Relaxed surfaces of Fe6Ga (R-3m)

Miller indices refer to the conventional cell with roughly a = 4.1 Å, c = 17.4 Å. A slab's termination, or an adsorbate's site, needn't be the most stable one. Unless it was free, the lattice is the bulk crystal's, which may come from another functional.

A (0001) slab (24 Fe and 4 Ga atoms, net moment 63 μB), relaxed in r2SCAN:
28
Lattice="4.0736 0 0 0 7.0557 0 0 0 25.7521" pbc="T T F"
Ga 0 7.04 7.234
Fe 2.037 5.738 7.866
Fe 0 2.447 8.01
Fe 2.037 1.071 8.689
Fe 0 4.802 8.813
Fe 2.037 3.514 9.398
Fe 0 0.015 9.656
Fe 0 2.372 10.335
Fe 2.037 5.857 10.385
Fe 2.037 1.184 11.22
Fe 0 4.706 11.27
Fe 2.037 3.525 11.947
Fe 0 0.006 12.045
Ga 0 2.378 12.844
Ga 2.037 5.853 12.908
Fe 2.037 1.17 13.707
Fe 0 4.706 13.805
Fe 2.037 3.526 14.482
Fe 0 7.048 14.532
Fe 0 2.374 15.367
Fe 2.037 5.86 15.417
Fe 2.037 1.161 16.097
Fe 0 4.718 16.354
Fe 2.037 3.43 16.939
Fe 0 0.105 17.063
Fe 2.037 5.784 17.742
Fe 0 2.493 17.886
Ga 2.037 1.192 18.518

A (0001) slab (12 Fe and 2 Ga atoms, net moment 31.6 μB), relaxed in r2SCAN with the first 6 atoms held:
14
Lattice="4.0736 0 0 -2.0368 3.5279 0 0 0 24.8712" pbc="T T F"
Fe 0 2.352 10.354
Fe 2.037 1.176 11.114
Ga 0 0 11.995
Fe 0 2.352 12.876
Fe 2.037 1.176 13.636
Fe 0 0 14.51
Fe 0 0 7.172
Fe 0 2.352 7.946
Fe 2.037 1.176 8.61
Fe 0 0 9.469
Fe 0 2.352 15.245
Fe 2.037 1.176 16.216
Fe 0 0 16.972
Ga 0 2.352 17.682

A (01-15) slab (30 Fe and 5 Ga atoms, net moment 79.6 μB), relaxed in r2SCAN:
35
Lattice="4.0736 0 0 2.0368 8.2633 0 0 0 26.1065" pbc="T T F"
Fe 2.037 0.652 7.142
Fe 4.074 2.424 7.482
Fe 2.037 4.525 7.807
Ga 4.074 6.481 8.051
Fe 4.074 0.159 8.439
Fe 2.037 2.241 8.778
Fe 4.074 4.221 9.087
Fe 2.037 6.225 9.537
Fe 4.074 8.239 9.884
Fe 4.074 1.988 10.24
Ga 2.037 3.963 10.588
Fe 4.074 5.962 10.922
Fe 2.037 7.956 11.258
Fe 2.037 1.678 11.588
Fe 4.074 3.754 12.031
Fe 2.037 5.741 12.359
Fe 4.074 7.74 12.71
Ga 4.074 1.465 13.053
Fe 2.037 3.454 13.396
Fe 4.074 5.452 13.748
Fe 2.037 7.44 14.076
Fe 2.037 1.252 14.519
Fe 4.074 3.238 14.849
Fe 2.037 5.231 15.185
Ga 4.074 7.23 15.519
Fe 4.074 0.942 15.867
Fe 2.037 2.955 16.222
Fe 4.074 4.968 16.569
Fe 2.037 6.972 17.019
Fe 2.037 0.689 17.329
Fe 4.074 2.771 17.667
Ga 2.037 4.712 18.056
Fe 4.074 6.669 18.299
Fe 4.074 0.506 18.624
Fe 2.037 2.278 18.964

A (11-20) slab (36 Fe and 6 Ga atoms, net moment 94.6 μB), relaxed in r2SCAN:
42
Lattice="6.2643 0 0 -2.649 6.5396 0 0 0 24.3241" pbc="T T F"
Ga 0 0 6.939
Fe 2.329 0.922 7.136
Fe 4.557 1.849 7.061
Fe 0.645 2.81 7.129
Fe 2.971 3.729 7.129
Fe -0.941 4.691 7.061
Fe 1.287 5.617 7.136
Fe 4.302 0.487 9.113
Fe 0.371 1.408 9.084
Fe 2.62 2.33 9.113
Ga -1.325 3.27 9.137
Fe 0.996 4.209 9.113
Fe 3.244 5.131 9.084
Fe -0.687 6.052 9.113
Ga 0 0 11.127
Fe 0.636 2.792 11.143
Fe 2.979 3.747 11.143
Fe 2.327 0.939 11.15
Fe 4.564 1.849 11.155
Fe -0.949 4.691 11.155
Fe 1.288 5.6 11.15
Fe 4.304 0.477 13.181
Fe 0.375 1.421 13.169
Fe 2.613 2.33 13.174
Ga -1.325 3.27 13.197
Fe 1.003 4.209 13.174
Fe 3.24 5.118 13.169
Fe -0.688 6.062 13.181
Ga 0 0 15.187
Fe 2.32 0.94 15.211
Fe 4.569 1.862 15.24
Fe 0.638 2.782 15.211
Fe 2.978 3.757 15.211
Fe -0.954 4.678 15.24
Fe 1.295 5.6 15.211
Fe 4.295 0.46 17.195
Fe 2.611 2.348 17.189
Fe 1.004 4.192 17.189
Fe -0.68 6.08 17.195
Fe 0.383 1.421 17.263
Fe 3.232 5.118 17.263
Ga -1.325 3.27 17.386

A (10-17) slab (36 Fe and 6 Ga atoms, net moment 94.7 μB), relaxed in r2SCAN:
42
Lattice="4.0736 0 0 -2.0368 10.0733 0 0 0 24.3912" pbc="T T F"
Ga 2.037 5.73 6.989
Fe 2.037 0.001 7.093
Fe 2.037 2.875 7.14
Fe 0 7.166 7.112
Fe 0 1.47 7.173
Fe 0 4.276 7.202
Fe 2.037 8.595 7.177
Fe 0 0.002 9.077
Fe 0 2.887 9.132
Fe 0 5.763 9.141
Fe 2.037 1.409 9.154
Fe 2.037 4.307 9.165
Fe 2.037 7.155 9.166
Ga 0 8.621 9.183
Fe 2.037 2.896 11.136
Ga 0 1.426 11.166
Fe 0 4.296 11.205
Fe 2.037 5.747 11.159
Fe 0 7.162 11.207
Fe 2.037 8.626 11.162
Fe 0 10.039 11.231
Fe 2.037 1.436 13.187
Ga 2.037 4.306 13.225
Fe 0 5.766 13.161
Fe 2.037 7.179 13.229
Fe 0 8.643 13.184
Fe 2.037 10.058 13.233
Fe 0 2.836 13.256
Fe 0 1.425 15.227
Fe 0 4.323 15.237
Ga 0 7.184 15.208
Fe 2.037 8.65 15.225
Fe 2.037 2.845 15.259
Fe 2.037 5.73 15.314
Fe 0 10.043 15.25
Fe 2.037 1.456 17.189
Fe 2.037 4.263 17.219
Fe 2.037 7.21 17.215
Fe 0 2.857 17.251
Fe 0 5.731 17.299
Fe 0 8.64 17.279
Ga 0 0.002 17.402

A (10-14) slab (24 Fe and 4 Ga atoms, net moment 63.5 μB), relaxed in r2SCAN:
28
Lattice="4.0736 0 0 0 7.4724 0 0 0 24.6799" pbc="T T F"
Fe 0 4.197 7.252
Fe 2.037 5.6 7.531
Fe 0 6.867 7.947
Ga 2.037 0.85 8.083
Fe 0 2.147 8.607
Fe 2.037 3.544 8.944
Fe 0 4.98 9.423
Fe 2.037 6.359 9.828
Fe 0 0.278 10.208
Fe 2.037 1.621 10.562
Ga 0 3.024 11.006
Fe 2.037 4.447 11.302
Fe 0 5.785 11.792
Fe 2.037 7.214 12.113
Fe 0 1.069 12.567
Fe 2.037 2.497 12.887
Fe 0 3.835 13.378
Ga 2.037 5.258 13.674
Fe 0 6.661 14.118
Fe 2.037 0.532 14.472
Fe 0 1.923 14.852
Fe 2.037 3.303 15.257
Fe 0 4.739 15.736
Fe 2.037 6.136 16.073
Ga 0 7.432 16.596
Fe 2.037 1.416 16.733
Fe 0 2.682 17.149
Fe 2.037 4.085 17.428

A (01-12) slab (24 Fe and 4 Ga atoms, net moment 63.8 μB), relaxed in r2SCAN with the first 10 atoms held:
28
Lattice="4.0736 0 0 0 6.2643 0 0 0 26.7489" pbc="T T F"
Fe 2.037 3.24 11.245
Fe 0 1.285 11.721
Fe 2.037 5.578 12.192
Ga 0 3.615 12.665
Fe 2.037 1.653 13.139
Fe 0 5.946 13.61
Fe 2.037 3.99 14.086
Fe 0 1.916 14.515
Fe 2.037 6.224 14.991
Fe 0 4.253 15.461
Fe 0 2.114 7.133
Fe 2.037 0.393 7.508
Fe 0 4.522 7.918
Fe 2.037 2.654 8.398
Fe 0 0.597 8.922
Ga 2.037 4.957 9.421
Fe 0 2.995 9.839
Fe 2.037 1.02 10.346
Fe 0 5.313 10.836
Ga 2.037 2.289 15.926
Fe 0 0.337 16.386
Fe 2.037 4.618 16.88
Fe 0 2.66 17.376
Fe 2.037 0.634 17.788
Fe 0 4.898 18.259
Fe 2.037 2.971 18.71
Ga 0 0.96 19.167
Fe 2.037 5.396 19.526

A (01-18) slab (36 Fe and 6 Ga atoms, net moment 96.1 μB), relaxed in r2SCAN with the first 16 atoms held:
42
Lattice="4.0736 0 0 0 11.0551 0 0 0 25.4553" pbc="T T F"
Fe 0 0.557 10.776
Fe 2.037 4.825 10.974
Ga 0 9.148 11.261
Fe 2.037 2.416 11.548
Fe 0 6.684 11.747
Fe 2.037 11.01 12.04
Fe 0 4.283 12.335
Fe 2.037 8.61 12.628
Fe 0 1.823 12.827
Ga 2.037 6.146 13.114
Fe 0 10.469 13.401
Fe 2.037 3.682 13.599
Fe 0 8.008 13.893
Fe 2.037 1.281 14.188
Fe 0 5.608 14.481
Fe 2.037 9.876 14.68
Fe 0 6.781 7.169
Ga 0 4.276 7.553
Fe 2.037 8.363 7.908
Fe 0 1.878 8.157
Fe 2.037 5.934 8.345
Fe 0 10.283 8.686
Fe 2.037 3.459 8.821
Fe 0 7.857 9.155
Ga 2.037 0.988 9.288
Fe 0 5.43 9.73
Fe 2.037 9.671 9.9
Fe 0 2.985 10.228
Fe 2.037 7.278 10.503
Ga 0 3.157 14.959
Fe 2.037 7.46 15.256
Fe 0 0.707 15.465
Fe 2.037 4.995 15.735
Fe 0 9.38 16.041
Fe 2.037 2.559 16.336
Fe 0 6.939 16.579
Ga 2.037 0.125 16.847
Fe 0 4.501 17.133
Fe 2.037 8.599 17.266
Fe 0 2.016 17.523
Fe 2.037 6.177 17.835
Fe 2.037 3.799 18.295

A (0 1 -1 14) slab (54 Fe and 9 Ga atoms, net moment 144.1 μB), relaxed in r2SCAN with the first 28 atoms held:
63
Lattice="4.0736 0 0 0 17.4572 0 0 0 24.734" pbc="T T F"
Fe 2.037 2.46 10.558
Ga 2.037 4.971 10.607
Fe 2.037 9.953 10.59
Fe 2.037 12.462 10.632
Fe 2.037 14.938 10.582
Fe 2.037 17.447 10.624
Fe 2.037 7.482 10.656
Fe 0 16.59 11.732
Ga 0 1.644 11.78
Fe 0 4.155 11.829
Fe 0 6.626 11.763
Fe 0 9.134 11.805
Fe 0 11.611 11.755
Fe 0 14.119 11.797
Fe 2.037 3.299 12.937
Fe 2.037 8.284 12.929
Fe 2.037 13.263 12.905
Fe 2.037 0.828 13.002
Fe 2.037 5.807 12.979
Fe 2.037 10.792 12.971
Ga 2.037 15.774 12.954
Fe 0 4.957 14.102
Fe 0 7.465 14.144
Fe 0 9.936 14.078
Ga 0 12.447 14.127
Fe 0 17.429 14.11
Fe 0 2.48 14.152
Fe 0 14.958 14.176
Fe 0 0.157 7.2
Fe 0 2.64 7.157
Fe 0 5.079 7.211
Ga 0 15.07 7.174
Fe 2.037 1.606 8.218
Fe 2.037 4.105 8.198
Fe 2.037 14.163 8.207
Fe 2.037 6.594 8.338
Fe 2.037 9.291 8.342
Ga 2.037 11.729 8.26
Fe 2.037 16.573 8.267
Ga 0 8.215 9.292
Fe 0 13.278 9.332
Fe 0 0.813 9.416
Fe 0 5.772 9.413
Fe 0 10.743 9.388
Fe 0 3.315 9.462
Fe 0 15.8 9.499
Fe 2.037 4.189 15.318
Fe 2.037 11.645 15.323
Fe 2.037 14.097 15.271
Fe 2.037 16.599 15.325
Fe 2.037 1.675 15.373
Fe 2.037 6.696 15.399
Ga 2.037 9.206 15.446
Fe 0 0.742 16.381
Fe 0 3.162 16.387
Fe 0 8.128 16.402
Fe 0 10.815 16.392
Ga 0 5.658 16.458
Fe 0 13.311 16.53
Fe 0 15.783 16.503
Fe 2.037 12.37 17.523
Fe 2.037 17.324 17.497
Fe 2.037 14.796 17.571

A (02-27) slab (48 Fe and 8 Ga atoms, net moment 127.8 μB), relaxed in r2SCAN with the first 21 atoms held:
56
Lattice="4.0736 0 0 2.0368 14.2339 0 0 0 25.6419" pbc="T T F"
Fe 2.037 0.011 11.402
Fe 4.074 2.038 11.398
Ga 2.037 4.057 11.387
Fe 4.074 6.075 11.377
Fe 2.037 8.102 11.372
Fe 4.074 10.115 11.357
Fe 2.037 12.232 11.417
Fe 2.037 1.978 12.796
Fe 2.037 6.108 12.841
Fe 4.074 8.135 12.837
Ga 2.037 10.153 12.826
Fe 4.074 12.172 12.816
Fe 2.037 14.199 12.811
Fe 4.074 4.095 12.856
Fe 4.074 6.062 14.25
Fe 2.037 8.075 14.235
Ga 4.074 2.016 14.265
Fe 2.037 4.035 14.255
Fe 4.074 10.192 14.295
Fe 2.037 12.205 14.28
Fe 4.074 14.232 14.276
Ga 2.037 14.098 7.12
Fe 4.074 8.322 7.151
Fe 2.037 10.118 7.184
Fe 4.074 12.242 7.185
Fe 2.037 0.115 8.481
Fe 4.074 2.001 8.533
Ga 4.074 6.084 8.472
Fe 2.037 8.059 8.516
Fe 4.074 10.162 8.5
Fe 2.037 12.125 8.494
Fe 2.037 4.075 8.571
Fe 2.037 2.023 9.924
Fe 4.074 4.031 9.868
Fe 2.037 6.09 9.968
Fe 4.074 8.133 9.973
Fe 2.037 10.164 9.982
Ga 4.074 12.212 9.961
Fe 2.037 14.224 9.952
Fe 2.037 6.085 15.71
Ga 4.074 8.106 15.685
Fe 2.037 10.127 15.67
Fe 4.074 12.177 15.677
Fe 2.037 14.209 15.684
Fe 2.037 2.048 15.792
Fe 4.074 4.07 15.756
Fe 4.074 1.968 17.089
Fe 2.037 4.107 17.093
Fe 4.074 10.139 17.119
Fe 2.037 12.224 17.133
Fe 4.074 6.032 17.185
Fe 2.037 8.052 17.198
Ga 4.074 14.219 17.187
Fe 2.037 10.142 18.441
Fe 4.074 8.222 18.506
Fe 4.074 11.956 18.501

A (11-23) slab (72 Fe and 12 Ga atoms, net moment 191.3 μB), relaxed in r2SCAN:
84
Lattice="7.0557 0 0 -2.3519 12.3059 0 0 0 25.6719" pbc="T T F"
Ga 0.175 0.084 7.164
Fe 2.532 11.506 7.416
Fe 3.831 5.416 7.457
Fe 1.402 4.558 7.679
Fe 0.017 10.874 7.709
Fe 5.953 3.976 7.973
Fe 4.737 10.003 7.972
Fe 3.59 3.146 8.199
Fe 2.393 9.269 8.19
Fe -0.005 8.478 8.444
Fe 1.189 2.221 8.488
Fe 5.851 1.556 8.599
Fe 4.712 7.623 8.639
Ga 3.504 0.733 8.909
Ga 2.297 6.849 8.866
Fe -0.046 6.014 9.151
Fe -1.139 12.164 9.355
Fe 4.728 5.296 9.615
Fe 3.549 11.476 9.566
Fe 2.376 4.483 9.842
Fe 1.192 10.657 9.803
Fe 0.02 3.729 10.078
Fe -1.166 9.864 10.101
Fe 4.723 2.905 10.372
Fe 3.542 9.053 10.351
Fe 2.359 2.176 10.629
Fe 1.176 8.329 10.576
Ga -0.02 1.36 10.913
Ga -1.176 7.477 10.906
Fe 4.694 0.532 11.199
Fe 3.499 6.685 11.192
Fe 1.158 5.965 11.428
Fe 0.012 12.113 11.489
Fe 5.895 5.125 11.773
Fe 4.709 11.292 11.765
Fe 3.537 4.393 12.032
Fe 2.35 10.556 11.994
Fe 1.183 3.571 12.301
Fe 0.012 9.717 12.293
Fe 4.705 8.999 12.532
Fe 5.884 2.854 12.556
Ga 2.341 8.187 12.815
Ga 3.539 2.011 12.857
Fe 1.175 1.199 13.14
Fe -0.004 7.345 13.116
Fe 5.868 0.482 13.379
Fe 4.697 6.627 13.37
Fe 2.343 5.805 13.64
Fe 1.178 11.948 13.678
Fe -0.015 5.074 13.899
Fe -1.181 11.212 13.907
Fe 4.722 4.233 14.244
Fe 3.516 10.392 14.183
Fe 2.381 3.513 14.48
Fe 1.186 9.667 14.473
Ga 0 2.722 14.766
Ga -1.156 8.838 14.759
Fe 3.521 8.023 15.043
Fe 4.704 1.87 15.096
Fe 2.338 1.145 15.321
Fe 1.157 7.294 15.3
Fe -0.01 0.335 15.571
Fe -1.196 6.469 15.594
Fe 3.503 5.715 15.83
Fe 2.336 11.847 15.869
Fe 1.152 4.903 16.057
Fe -0.021 11.028 16.105
Fe 4.667 10.34 16.317
Fe 5.925 4.184 16.521
Ga 3.583 3.349 16.806
Ga 2.375 9.465 16.763
Fe 1.168 2.575 17.033
Fe 0.028 8.643 17.073
Fe 5.885 1.721 17.228
Fe 4.69 7.977 17.184
Fe 3.486 0.93 17.482
Fe 2.29 7.053 17.473
Fe 1.143 0.195 17.699
Fe -0.074 6.223 17.699
Fe 4.478 5.64 17.993
Fe 3.511 11.631 17.963
Fe 2.049 4.783 18.215
Fe 0.995 10.999 18.256
Ga -1.351 10.114 18.508

A (11-26) slab (42 Fe and 7 Ga atoms, net moment 111.8 μB), relaxed in r2SCAN with the first 17 atoms held:
49
Lattice="7.0557 0 0 2.3519 7.0926 0 0 0 25.5286" pbc="T T F"
Fe 2.352 0.355 10.851
Fe 8.232 4.304 11.134
Fe 4.704 1.07 11.353
Fe 3.528 4.926 11.57
Fe 7.056 1.692 11.789
Fe 5.88 5.642 12.072
Ga 2.352 2.413 12.295
Fe 8.232 6.277 12.518
Fe 4.704 3.134 12.801
Fe 3.528 6.993 13.02
Fe 7.056 3.756 13.238
Fe 3.528 0.522 13.456
Fe 2.352 4.472 13.739
Ga 5.88 1.243 13.962
Fe 4.704 5.108 14.186
Fe 1.176 1.965 14.468
Fe 7.056 5.823 14.687
Fe 6.919 1.913 7.182
Ga 5.77 5.864 7.367
Fe 2.199 2.613 7.59
Fe 8.114 6.731 7.823
Fe 4.725 3.415 8.077
Fe 1.176 0.143 8.252
Fe 7.1 4.049 8.391
Fe 3.542 0.884 8.674
Ga 2.385 4.805 8.86
Fe 5.869 1.543 9.22
Fe 4.694 5.453 9.5
Fe 1.164 2.238 9.692
Fe 7.062 6.096 9.911
Fe 3.523 2.876 10.08
Fe 2.35 6.801 10.402
Ga 5.892 3.587 10.638
Fe 3.538 2.577 14.895
Fe 2.335 6.455 15.159
Fe 5.894 3.306 15.42
Ga 2.375 0.071 15.601
Fe 8.249 3.973 15.871
Fe 4.725 0.788 16.16
Fe 3.562 4.678 16.302
Fe 7.075 1.404 16.602
Fe 5.875 5.286 16.907
Fe 2.355 2.113 17.094
Fe 4.755 2.879 17.477
Ga 8.225 6.08 17.482
Fe 3.635 6.639 17.81
Fe 7.24 3.499 17.969
Fe 3.605 0.323 18.155
Fe 2.597 4.148 18.347

A (21-37) slab (54 Fe and 9 Ga atoms, net moment 144.5 μB), relaxed in r2SCAN:
63
Lattice="8.5106 0 0 -1.6861 8.3419 0 0 0 23.5911" pbc="T T F"
Fe 6.772 1.238 7.055
Ga 7.516 3.618 7.144
Fe 2.055 0.085 7.177
Fe 2.991 2.418 7.195
Fe 3.699 4.771 7.179
Fe -0.419 6.048 7.178
Fe 4.387 7.266 7.213
Fe 1.282 3.984 8.135
Ga 1.951 6.412 8.081
Fe 4.345 0.465 8.198
Fe 6.587 7.576 8.241
Fe 0.45 1.624 8.287
Fe 5.181 2.766 8.281
Fe 5.863 5.18 8.257
Fe 2.684 1.762 9.434
Fe 3.398 4.157 9.446
Fe -0.464 5.332 9.445
Fe 4.156 6.502 9.395
Fe 0.243 7.739 9.443
Ga 6.542 0.577 9.489
Fe 7.256 2.997 9.526
Fe 0.275 0.773 10.597
Fe 4.844 1.996 10.646
Ga 0.986 3.197 10.608
Fe 5.618 4.356 10.635
Fe 1.688 5.601 10.6
Fe 6.313 6.757 10.641
Fe 2.461 7.94 10.584
Fe 2.42 1.012 11.785
Fe 7.065 2.169 11.806
Fe 3.206 3.36 11.763
Fe -0.74 4.587 11.824
Ga 3.9 5.761 11.796
Fe 0.028 6.936 11.767
Fe 4.594 8.163 11.828
Fe 4.642 1.185 12.946
Fe 0.7 2.408 12.994
Fe 5.338 3.583 13.007
Fe 1.487 4.766 12.95
Fe 6.111 5.921 12.991
Fe 2.181 7.167 12.956
Ga 6.814 8.326 12.984
Fe 2.229 0.184 14.065
Ga 2.943 2.604 14.102
Fe 7.557 3.784 14.148
Fe -0.247 6.191 14.146
Fe 4.402 7.366 14.145
Fe 6.801 1.419 14.157
Fe 3.644 5.021 14.196
Fe 4.305 0.415 15.31
Fe 0.525 1.557 15.304
Fe 1.212 3.947 15.35
Fe 1.936 6.343 15.335
Fe 5.141 2.716 15.393
Ga 5.849 5.111 15.51
Fe 6.517 7.539 15.457
Fe 6.495 0.763 16.396
Fe 7.431 3.096 16.414
Fe 3.413 4.257 16.378
Fe -0.292 5.475 16.413
Fe 4.101 6.752 16.412
Ga 0.284 7.905 16.447
Fe 2.713 1.943 16.536

A (10-10) slab (54 Fe and 9 Ga atoms, net moment 144.5 μB), relaxed in r2SCAN:
63
Lattice="4.0736 0 0 0 17.4182 0 0 0 23.5477" pbc="T T F"
Fe 0 12.336 7.043
Fe 0 2.353 7.129
Fe 0 4.731 7.143
Ga 0 17.272 7.136
Fe 0 7.408 7.208
Fe 0 9.852 7.194
Fe 0 14.746 7.183
Fe 2.037 0.955 8.127
Ga 2.037 5.878 8.124
Fe 2.037 3.342 8.19
Fe 2.037 10.826 8.188
Fe 2.037 13.28 8.204
Fe 2.037 15.79 8.216
Fe 2.037 8.377 8.258
Fe 0 1.619 9.409
Fe 0 4.141 9.422
Fe 0 6.65 9.409
Fe 0 14.104 9.438
Fe 0 9.1 9.458
Ga 0 11.598 9.469
Fe 0 16.492 9.45
Ga 2.037 0.019 10.561
Fe 2.037 2.519 10.583
Fe 2.037 4.937 10.58
Fe 2.037 7.445 10.61
Fe 2.037 9.983 10.613
Fe 2.037 12.498 10.606
Fe 2.037 14.909 10.604
Fe 0 0.885 11.754
Fe 0 3.293 11.768
Ga 0 5.806 11.774
Fe 0 8.319 11.78
Fe 0 10.728 11.794
Fe 0 13.248 11.776
Fe 0 15.783 11.772
Fe 2.037 1.629 12.934
Fe 2.037 4.167 12.938
Fe 2.037 14.121 12.944
Fe 2.037 16.532 12.942
Fe 2.037 6.675 12.967
Fe 2.037 9.093 12.964
Ga 2.037 11.594 12.987
Ga 0 0.014 14.079
Fe 0 2.512 14.089
Fe 0 4.962 14.139
Fe 0 7.472 14.125
Fe 0 9.993 14.138
Fe 0 12.538 14.097
Fe 0 14.926 14.11
Fe 2.037 3.235 15.29
Fe 2.037 13.24 15.332
Fe 2.037 15.75 15.344
Fe 2.037 0.786 15.36
Ga 2.037 5.734 15.424
Fe 2.037 8.27 15.358
Fe 2.037 10.657 15.42
Fe 0 4.204 16.34
Fe 0 1.76 16.353
Fe 0 6.881 16.404
Fe 0 9.259 16.418
Ga 0 11.758 16.412
Fe 0 14.285 16.364
Fe 0 16.694 16.505
